Relaxed structures from a DFT study of these cases:
- bis(ethylbenzene)molybdenum adsorbed on a full inhibitor layer of aniline (bound by aniline + OH* → C6H6N* + H2O; 4.5 per nm²) on amorphous Al2O3 with 7.2 OH per nm²
- the reaction [C6H6N]* + Mo(PhEt)2 → [C6H6N]Mo(PhEt)* + PhEt (Mo(PhEt)2 = bis(ethylbenzene)molybdenum) at a full inhibitor layer of aniline (bound by aniline + OH* → C6H6N* + H2O; 4.5 per nm²) on amorphous Al2O3 with 7.2 OH per nm²
- the reaction O-H* + Mo(PhEt)2 → O-Mo(PhEt)(PhEt·H)* (Mo(PhEt)2 = bis(ethylbenzene)molybdenum) at a full inhibitor layer of aniline (bound by aniline + OH* → C6H6N* + H2O; 4.5 per nm²) on amorphous Al2O3 with 7.2 OH per nm²
- bis(ethylbenzene)molybdenum adsorbed on a full inhibitor layer of aniline (bound by aniline + OH* → C6H6N* + H2O; 4.5 per nm²), less one molecule per cell, on amorphous Al2O3 with 7.2 OH per nm²
- the reaction [C6H6N]* + Mo(PhEt)2 → [C6H6N]Mo(PhEt)* + PhEt (Mo(PhEt)2 = bis(ethylbenzene)molybdenum) at a full inhibitor layer of aniline (bound by aniline + OH* → C6H6N* + H2O; 4.5 per nm²), less one molecule per cell, on amorphous Al2O3 with 7.2 OH per nm²
- the reaction O-H* + Mo(PhEt)2 → O-Mo(PhEt)(PhEt·H)* (Mo(PhEt)2 = bis(ethylbenzene)molybdenum) at a full inhibitor layer of aniline (bound by aniline + OH* → C6H6N* + H2O; 4.5 per nm²), less one molecule per cell, on amorphous Al2O3 with 7.2 OH per nm²

They can include metastable forms and reference structures, such as a clean host or a free molecule. Learned potentials proposed many of the starting structures, and made any amorphous part.

A slab (Al36C32H44MoN4O57), relaxed in r2SCAN+rVV10 with the first 52 atoms held:
174
Lattice="10.3634 0 0 -0.0736 10.699 0 0 0 35" pbc="T T F"
H 0.559 4.656 6
H 9.607 0.713 6.199
H 5.632 10.403 6.731
O 0.467 5.129 6.829
O 9.748 10.666 6.761
H 9.216 6.821 7.071
O 5.081 10.394 7.52
H 5.85 3.325 7.611
H 1.074 0.032 7.696
O 8.667 6.339 7.703
O 9.895 2.857 7.856
O 7.309 9.059 7.923
O 7.394 1.112 8.008
O 5.21 2.731 8.013
O 2.407 3.369 8.13
Al 9.449 4.684 8.081
Al 1.776 5.05 8.104
O 2.843 6.349 8.106
Al 8.641 10.293 8.097
O 1.708 0.529 8.281
Al 1.059 2.227 8.485
Al 5.694 1.061 8.626
O 7.882 4.029 8.639
O 9.609 8.793 8.656
Al 8.473 2.212 8.85
Al 5.698 9.097 8.78
Al 8.071 7.672 8.858
O 3.776 9.044 9.201
Al 3.864 3.176 9.336
O 0.419 4.942 9.326
O 9.387 0.712 9.424
Al 3.141 7.388 9.432
O 4.031 1.361 9.509
O 6.329 7.542 9.528
Al 2.936 10.63 9.5
O 5.972 10.427 9.972
Al 6.879 4.149 10.114
O 0.801 2.328 10.245
O 5.134 4.168 10.174
Al 10.305 8.272 10.16
O 1.593 7.613 10.329
O 9.011 7.104 10.36
O 7.605 2.534 10.503
O 2.728 4.054 10.619
Al 0.226 0.58 10.739
O 4.096 6.629 10.674
Al 0.954 4.024 10.781
O 1.936 10.629 10.955
O 7.274 5.504 11.122
Al 5.875 6.843 11.183
O 9.971 9.604 11.252
Al 4.009 4.947 11.604
Al 5.875 10.098 11.633
Al 8.897 5.923 11.698
O 10.071 4.543 11.953
Al 8.005 1.797 12.086
Al 1.998 7.289 12.079
O 9.731 1.307 12.227
O 6.372 8.446 12.21
O 4.389 10.562 12.482
O 6.887 0.511 12.593
O 2.508 5.682 12.585
O 5.235 5.97 12.624
O 0.29 7.433 12.653
Al 2.553 10.411 12.68
O 4.477 3.579 12.772
Al 10.112 9.137 12.903
O 7.572 3.103 13.138
O 2.733 8.557 13.066
O 2.315 1.427 13.331
O 8.625 5.926 13.488
O 0.887 10.243 13.554
Al 5.99 3.378 13.742
Al 0.376 1.233 13.76
Al 3.522 2.54 13.815
Al 9.726 4.336 13.826
Al 7.104 8.52 13.894
Al 5.444 0.229 14.003
O 8.846 8.587 13.952
Al 2.268 5.439 14.318
Al 5.134 6.187 14.327
O 0.236 2.892 14.408
Al 9.949 7.033 14.429
O 5.109 1.908 14.464
O 0.563 5.512 14.526
O 2.611 3.756 14.742
H 1.665 3.372 14.843
O 6.507 7.156 14.807
O 6.697 9.995 14.841
O 6.007 4.73 14.901
O 3.503 6.624 14.924
Al 2.834 8.381 14.944
O 4.056 9.881 14.866
O 9.439 0.88 15.03
Al 7.632 5.609 15.057
O 0.995 7.996 15.167
O 8.602 4.129 15.276
Al 8.115 0.002 15.807
Al 9.187 2.545 15.825
H 4.094 9.947 15.84
H 6.71 2.049 15.938
O 8.894 6.634 15.882
H 0.893 8.124 16.124
N 7.498 1.678 16.47
H 8.673 7.233 16.611
H 1.204 0.926 16.834
N 2.767 8.946 16.797
H 2.257 9.825 16.844
H 3.699 0.824 16.993
C 1.786 1.801 17.117
N 8.89 9.733 17.086
C 3.173 1.749 17.199
H 9.827 10.112 17.176
C 1.099 2.968 17.472
N 10.054 2.989 17.468
C 3.898 2.856 17.611
H 9.776 3.969 17.576
H 4.096 6.76 17.567
H 6.619 8.365 17.627
H 4.972 2.803 17.712
C 7.103 1.748 17.861
C 3.221 4.021 17.938
C 1.838 4.089 17.861
H 6.094 10.533 17.853
H 7.493 3.884 17.972
C 8.737 8.678 17.955
H 1.314 4.998 18.144
C 7.512 8.004 18.126
C 3.088 8.577 18.095
H 3.776 4.88 18.283
C 6.377 0.732 18.43
C 3.779 7.395 18.387
H 0.455 8.664 18.521
C 7.392 2.967 18.561
C 9.864 8.16 18.627
C 7.453 6.84 18.889
H 6.503 6.329 18.985
H 2.192 10.327 18.969
C 2.705 9.393 19.175
C 9.786 7.017 19.4
C 8.579 6.334 19.528
H 1.772 1.634 19.638
C 5.839 0.862 19.737
Mo 9.217 2.505 19.672
C 4.027 7.034 19.707
H -0.008 10.484 19.798
H 4.537 6.1 19.92
H 0.317 6.655 19.897
C 6.987 3.004 19.958
H 5.202 0.081 20.133
H 8.53 5.424 20.114
C 10.29 0.718 20.325
C 0.917 1.736 20.293
H 6.941 3.971 20.447
C 6.116 1.986 20.459
C 2.962 9.029 20.485
H 1.367 3.812 20.735
C 3.625 7.838 20.767
C 0.661 3.001 20.87
C 9.13 0.905 21.146
H 8.36 0.143 21.184
H 2.636 9.683 21.286
H 5.676 2.119 21.442
C 9.863 3.203 21.688
H 10.084 5.315 21.806
H 3.828 7.544 21.788
C 8.991 2.101 21.892
H 7.607 4.879 22.234
H 8.077 2.254 22.449
C 9.742 4.497 22.449
C 8.368 4.827 23.015
H 0.097 4.459 23.278
H 8.389 5.794 23.519
H 8.046 4.083 23.745
